Relaxed structures from a DFT study of a neutral P atom on Si's site in clean Si(111)-2×2 with adatoms

They can include metastable forms and reference structures, such as a clean host or a free molecule. Learned potentials proposed many of the starting structures, and made any amorphous part.

A slab (H12PSi122, net moment 1 μB), relaxed in r2SCAN+rVV10 with the first 36 atoms held:
135
Lattice="13.3149 0 0 6.6575 11.5311 0 0 0 27.5" pbc="T T F"
H 4.438 0 6
H 11.096 0 6
H 1.11 1.922 6
H 7.767 1.922 6
H 4.438 3.844 6
H 11.096 3.844 6
H 7.767 5.766 6
H 14.425 5.766 6
H 4.438 7.687 6
H 11.096 7.687 6
H 7.767 9.609 6
H 14.425 9.609 6
Si 4.438 0 7.49
Si 11.096 0 7.49
Si 1.11 1.922 7.49
Si 7.767 1.922 7.49
Si 4.438 3.844 7.49
Si 11.096 3.844 7.49
Si 7.767 5.766 7.49
Si 14.425 5.766 7.49
Si 4.438 7.687 7.49
Si 11.096 7.687 7.49
Si 7.767 9.609 7.49
Si 14.425 9.609 7.49
Si 0 0 8.275
Si 6.657 0 8.275
Si 3.329 1.922 8.275
Si 9.986 1.922 8.275
Si 6.658 3.844 8.275
Si 13.315 3.844 8.275
Si 3.329 5.766 8.275
Si 9.986 5.766 8.275
Si 6.657 7.687 8.275
Si 13.315 7.687 8.275
Si 9.986 9.609 8.275
Si 16.644 9.609 8.275
Si 0.006 0.004 10.619
Si 3.314 1.923 10.618
Si 9.993 1.91 10.643
Si 13.321 3.836 10.618
Si 6.649 3.852 10.631
Si 9.983 5.777 10.631
Si 16.639 5.766 10.631
Si 6.661 7.682 10.617
Si 13.321 7.701 10.617
Si 9.989 9.613 10.631
Si 16.637 9.606 10.619
Si 13.318 11.522 10.618
Si 2.218 0.001 11.426
Si 5.541 1.917 11.354
Si 12.213 1.921 11.424
Si 8.877 3.844 11.429
Si 15.533 3.843 11.427
Si 5.544 5.771 11.422
Si 12.213 5.769 11.354
Si 8.873 7.693 11.423
Si 15.533 7.689 11.426
Si 5.548 9.608 11.361
Si 12.206 9.61 11.427
Si 15.531 11.524 11.424
Si 5.548 1.943 13.677
Si 12.187 5.776 13.677
Si 5.551 9.605 13.686
Si 2.215 0.008 13.785
Si 8.889 0.005 13.78
Si 12.195 1.913 13.78
P 8.874 3.848 13.774
Si 15.522 3.839 13.785
Si 5.555 5.749 13.779
Si 8.888 7.674 13.779
Si 15.529 7.695 13.785
Si 12.215 9.617 13.786
Si 4.464 0.039 14.535
Si 7.736 1.933 14.529
Si 4.444 3.816 14.539
Si 11.102 3.876 14.529
Si 14.378 5.763 14.534
Si 4.463 7.711 14.535
Si 11.117 7.668 14.539
Si 7.734 9.6 14.536
Si 17.776 11.491 14.542
Si 14.413 1.927 14.613
Si 7.774 5.754 14.606
Si 14.426 9.622 14.613
Si 4.48 0.074 16.885
Si 7.705 1.942 16.884
Si 4.478 3.776 16.89
Si 11.109 3.907 16.884
Si 14.338 5.767 16.884
Si 11.134 7.62 16.89
Si 17.79 7.758 16.886
Si 7.689 9.613 16.886
Si 17.791 11.466 16.888
Si 14.419 1.921 16.982
Si 7.78 5.744 16.985
Si 14.428 9.614 16.983
Si 9.99 1.916 17.33
Si 16.639 5.766 17.299
Si 9.988 9.614 17.303
Si 6.665 0.001 17.788
Si 13.316 0.007 17.805
Si 3.318 1.924 17.796
Si 6.656 3.848 17.813
Si 13.31 3.838 17.788
Si 9.983 5.769 17.814
Si 6.664 7.676 17.776
Si 13.319 7.698 17.796
Si 16.637 9.611 17.805
Si 9.984 1.926 19.599
Si 3.329 5.767 19.57
Si 9.986 9.61 19.573
Si 6.615 0.131 20.193
Si 3.473 1.923 20.195
Si 6.612 3.717 20.212
Si 13.222 3.947 20.192
Si 10.119 5.743 20.212
Si 13.241 7.564 20.195
Si 6.593 7.801 20.184
Si 16.773 9.633 20.203
Si 19.889 11.431 20.203
Si 8.954 0.134 20.742
Si 12.051 1.921 20.743
Si 15.576 3.939 20.687
Si 5.439 5.755 20.695
Si 15.591 7.6 20.696
Si 8.941 7.777 20.697
Si 12.102 9.62 20.689
Si 8.924 11.438 20.698
Si 8.953 3.713 20.75
Si 5.552 1.918 21.294
Si 12.206 5.76 21.294
Si 5.552 9.604 21.273
Si 16.636 5.765 21.968
Si 9.991 9.616 21.973
Si 9.987 1.921 22.163

A slab (H12PSi122, net moment 1 μB), relaxed in r2SCAN+rVV10 with the first 36 atoms held:
135
Lattice="13.3149 0 0 6.6575 11.5311 0 0 0 27.5" pbc="T T F"
H 4.438 0 6
H 11.096 0 6
H 1.11 1.922 6
H 7.767 1.922 6
H 4.438 3.844 6
H 11.096 3.844 6
H 7.767 5.766 6
H 14.425 5.766 6
H 4.438 7.687 6
H 11.096 7.687 6
H 7.767 9.609 6
H 14.425 9.609 6
Si 4.438 0 7.49
Si 11.096 0 7.49
Si 1.11 1.922 7.49
Si 7.767 1.922 7.49
Si 4.438 3.844 7.49
Si 11.096 3.844 7.49
Si 7.767 5.766 7.49
Si 14.425 5.766 7.49
Si 4.438 7.687 7.49
Si 11.096 7.687 7.49
Si 7.767 9.609 7.49
Si 14.425 9.609 7.49
Si 0 0 8.275
Si 6.657 0 8.275
Si 3.329 1.922 8.275
Si 9.986 1.922 8.275
Si 6.658 3.844 8.275
Si 13.315 3.844 8.275
Si 3.329 5.766 8.275
Si 9.986 5.766 8.275
Si 6.657 7.687 8.275
Si 13.315 7.687 8.275
Si 9.986 9.609 8.275
Si 16.644 9.609 8.275
Si 13.316 0.008 10.619
Si 3.309 1.922 10.631
Si 9.988 1.922 10.63
Si 13.315 3.835 10.617
Si 6.667 3.862 10.629
Si 9.979 5.771 10.618
Si 16.642 5.768 10.63
Si 6.665 7.684 10.618
Si 13.321 7.693 10.619
Si 9.985 9.608 10.631
Si 16.635 9.606 10.617
Si 13.323 11.515 10.631
Si 5.549 1.925 11.371
Si 12.207 1.922 11.426
Si 8.883 3.847 11.42
Si 15.529 3.847 11.42
Si 5.547 5.773 11.42
Si 12.206 5.764 11.359
Si 8.876 7.687 11.429
Si 15.533 7.689 11.426
Si 12.204 9.604 11.424
Si 18.861 9.61 11.359
Si 8.872 11.527 11.424
Si 15.539 11.529 11.42
P 5.547 1.921 13.684
Si 12.204 5.764 13.685
Si 5.546 9.608 13.684
Si 2.215 0.021 13.78
Si 12.207 1.921 13.784
Si 2.215 3.819 13.776
Si 8.857 3.86 13.776
Si 5.571 5.757 13.776
Si 8.877 7.69 13.787
Si 15.532 7.688 13.784
Si 12.225 9.617 13.781
Si 15.514 11.515 13.776
Si 4.461 0.04 14.541
Si 7.719 1.922 14.529
Si 4.462 3.803 14.529
Si 11.103 3.868 14.531
Si 14.398 5.758 14.531
Si 4.455 7.706 14.531
Si 11.116 7.664 14.536
Si 7.736 9.616 14.536
Si 17.759 11.505 14.531
Si 14.416 1.92 14.616
Si 7.772 5.775 14.615
Si 14.427 9.601 14.616
Si 4.485 0.084 16.886
Si 7.664 1.919 16.885
Si 4.486 3.754 16.885
Si 11.13 3.92 16.882
Si 14.343 5.768 16.882
Si 11.136 7.631 16.88
Si 4.486 7.756 16.881
Si 7.697 9.616 16.88
Si 17.795 11.462 16.882
Si 14.422 1.921 16.986
Si 7.771 5.773 16.985
Si 14.424 9.608 16.986
Si 9.981 1.923 17.28
Si 3.332 5.762 17.28
Si 9.991 9.62 17.295
Si 0.003 0.006 17.802
Si 3.316 1.921 17.812
Si 13.316 3.84 17.791
Si 6.665 3.858 17.799
Si 9.983 5.775 17.801
Si 6.666 7.689 17.8
Si 13.317 7.694 17.803
Si 16.639 9.608 17.791
Si 13.319 11.52 17.812
Si 9.978 1.927 19.554
Si 3.332 5.763 19.554
Si 9.995 9.627 19.573
Si 6.571 0.106 20.208
Si 3.463 1.903 20.208
Si 6.582 3.718 20.197
Si 13.24 3.973 20.191
Si 10.121 5.796 20.198
Si 13.229 7.586 20.2
Si 6.614 7.818 20.197
Si 16.793 9.612 20.191
Si 6.609 11.408 20.199
Si 8.923 0.096 20.689
Si 12.094 1.917 20.677
Si 8.934 3.763 20.688
Si 2.278 3.933 20.69
Si 5.445 5.775 20.687
Si 15.583 7.591 20.677
Si 8.961 7.834 20.716
Si 12.051 9.611 20.734
Si 8.953 11.402 20.733
Si 5.547 1.92 21.301
Si 12.204 5.772 21.294
Si 5.554 9.611 21.293
Si 9.98 1.926 21.953
Si 3.333 5.765 21.954
Si 9.986 9.614 22.141
